Relaxed structures from a DFT study of the reaction Rh(acac)(cod)* → Rh(CH3C(O)CHC(CH2)O)(cod)* + H* on Rh(111) precovered with 2.5 CH3 per nm²

They can include metastable forms and reference structures, such as a clean host or a free molecule. Learned potentials proposed many of the starting structures, and made any amorphous part.

A slab (C4H12Rh100), relaxed in rev-vdW-DF2 with the first 50 atoms held:
116
Lattice="13.4753 0 0 -6.7377 11.67 0 0 0 25" pbc="T T F"
Rh 0 1.556 6
Rh 2.695 1.556 6
Rh 5.39 1.556 6
Rh 8.085 1.556 6
Rh 10.78 1.556 6
Rh -1.347 3.89 6
Rh 1.348 3.89 6
Rh 4.043 3.89 6
Rh 6.738 3.89 6
Rh 9.433 3.89 6
Rh -2.695 6.224 6
Rh 0 6.224 6
Rh 2.695 6.224 6
Rh 5.39 6.224 6
Rh 8.085 6.224 6
Rh -4.043 8.558 6
Rh -1.347 8.558 6
Rh 1.348 8.558 6
Rh 4.043 8.558 6
Rh 6.738 8.558 6
Rh -5.39 10.892 6
Rh -2.695 10.892 6
Rh 0 10.892 6
Rh 2.695 10.892 6
Rh 5.39 10.892 6
Rh 1.348 0.778 8.2
Rh 4.043 0.778 8.2
Rh 6.738 0.778 8.2
Rh 9.433 0.778 8.2
Rh 12.128 0.778 8.2
Rh 0 3.112 8.2
Rh 2.695 3.112 8.2
Rh 5.39 3.112 8.2
Rh 8.085 3.112 8.2
Rh 10.78 3.112 8.2
Rh -1.347 5.446 8.2
Rh 1.348 5.446 8.2
Rh 4.043 5.446 8.2
Rh 6.738 5.446 8.2
Rh 9.433 5.446 8.2
Rh -2.695 7.78 8.2
Rh 0 7.78 8.2
Rh 2.695 7.78 8.2
Rh 5.39 7.78 8.2
Rh 8.085 7.78 8.2
Rh -4.043 10.114 8.2
Rh -1.347 10.114 8.2
Rh 1.348 10.114 8.2
Rh 4.043 10.114 8.2
Rh 6.738 10.114 8.2
Rh 2.691 0.005 10.373
Rh 8.092 0.005 10.362
Rh 10.789 -0.001 10.372
Rh -1.344 2.332 10.357
Rh 1.354 2.324 10.372
Rh 4.035 2.328 10.372
Rh 6.737 2.334 10.358
Rh 9.436 2.34 10.375
Rh -0.002 4.662 10.363
Rh 2.696 4.664 10.358
Rh 5.394 4.664 10.363
Rh 8.097 4.666 10.373
Rh 10.771 4.666 10.375
Rh -4.043 7.008 10.369
Rh -1.353 6.998 10.36
Rh 1.348 7.002 10.357
Rh 4.047 7.005 10.36
Rh 6.741 7.003 10.361
Rh -5.381 9.336 10.37
Rh -2.705 9.335 10.374
Rh -0.005 9.336 10.36
Rh 2.699 9.339 10.357
Rh 5.396 9.347 10.376
Rh -1.351 11.667 10.358
Rh 6.734 11.663 10.372
Rh 8.081 1.55 12.529
Rh 0.001 1.563 12.521
Rh 5.398 1.554 12.524
Rh 10.784 1.554 12.522
Rh -1.339 3.892 12.525
Rh 1.353 3.897 12.527
Rh 4.047 3.896 12.527
Rh 6.737 3.886 12.527
Rh -2.686 6.225 12.523
Rh 0.01 6.223 12.528
Rh 2.698 6.225 12.528
Rh 5.389 6.218 12.53
Rh 8.081 6.22 12.523
Rh 6.734 8.547 12.52
Rh -1.336 8.556 12.525
Rh 1.349 8.555 12.528
Rh 4.039 8.55 12.528
Rh -5.388 10.89 12.515
Rh -2.682 10.892 12.521
Rh 0.01 10.89 12.529
Rh 2.694 10.885 12.527
Rh 2.7 1.554 12.662
Rh 9.437 3.885 12.663
Rh -4.039 8.553 12.66
Rh 5.393 10.892 12.662
C 2.679 1.467 14.743
C 9.466 3.901 14.746
C -4.061 8.565 14.743
C 5.493 10.9 14.743
H 12.267 0.272 15.094
H 1.77 0.942 15.075
H 3.575 0.932 15.089
H 2.681 2.498 15.126
H 8.553 3.407 15.11
H 10.357 3.359 15.094
H 9.498 4.944 15.092
H 8.517 8.034 15.094
H -3.154 8.06 15.107
H -4.077 9.608 15.092
H 4.593 10.4 15.128
H 6.394 10.359 15.069
